FrPtCl6 (R-3m)

This crystal was built from FrPtF6 (R-3m; itself a constructed crystal) by replacing F by Cl.

Our DFT code relaxed the cell in PBEsol, with our DFT code's soft PAW datasets, plane waves to 480 eV, Gaussian smearing of 0.1 eV. A copy was also relaxed with the hybrid HSE06 (our DFT code) and the machine-learned potential PET-MAD-S 1.6.

Computing times, on virtual CPUs of a shared AMD EPYC server
Method | k-points | One run
PBEsol (our DFT code) | 8×8×8 | 73 s on 1 CPU
r2SCAN (our DFT code) | 8×8×8 | 63 s on 1 CPU
r2SCAN-L (VASP) | 8×8×8 | not given
HSE06 (our DFT code) | 7×7×7 | 60 s on 12 CPUs
PET-MAD-S 1.6 | n/a | under 1 s on 1 CPU
One run is the wall time to compute the 8-atom cell from scratch, at fixed geometry with those k-points, plus any analysis of its bands, orbitals and charges, which differs between methods.

HSE06 tends to make a metal's bands too wide and its moments too large, so a GGA is often nearer to measurement. The density of states is a broadened average over interpolated bands, and can be 20% or more from the value at the Fermi level itself.

The crystal is trigonal (R-3m). Its primitive cell in POSCAR format:
FrPtCl6
1.0
-3.3963 1.9608 5.8977
0 -3.9217 5.8977
3.3963 1.9608 5.8977
Cl Pt Fr
6 1 1
Direct
0.5856 0.1042 0.5856
0.4144 0.8958 0.4144
0.5856 0.5856 0.1042
0.4144 0.4144 0.8958
0.1042 0.5856 0.5856
0.8958 0.4144 0.4144
0.5 0.5 0.5
0 0 0

Formation energy (eV/atom): PBEsol gives −0.825, HSE06 gives −0.757, PET-MAD-S 1.6 gives −0.994
Volume per atom (Å³): PBEsol gives 29.46, HSE06 gives 32.00, PET-MAD-S 1.6 gives 29.42
Bulk modulus (GPa): PBEsol gives 12, PET-MAD-S 1.6 gives 20
Density of states within 0.4 eV of E_F (states/eV per atom): PBEsol gives 1.25, HSE06 gives 1.13
Shear modulus (GPa): PBEsol gives 3, PET-MAD-S 1.6 gives 3
Debye temperature from elasticity (K): PBEsol gives 85, PET-MAD-S 1.6 gives 95

It has no band gap in PBEsol, and the states at the Fermi level are mainly Cl p. It has none in HSE06 either.

At 0 K, PBEsol finds no imaginary vibration at the zone centre, though PET-MAD-S 1.6 finds it unstable, with imaginary vibration in a supercell of 64 atoms (down to 46i cm⁻¹).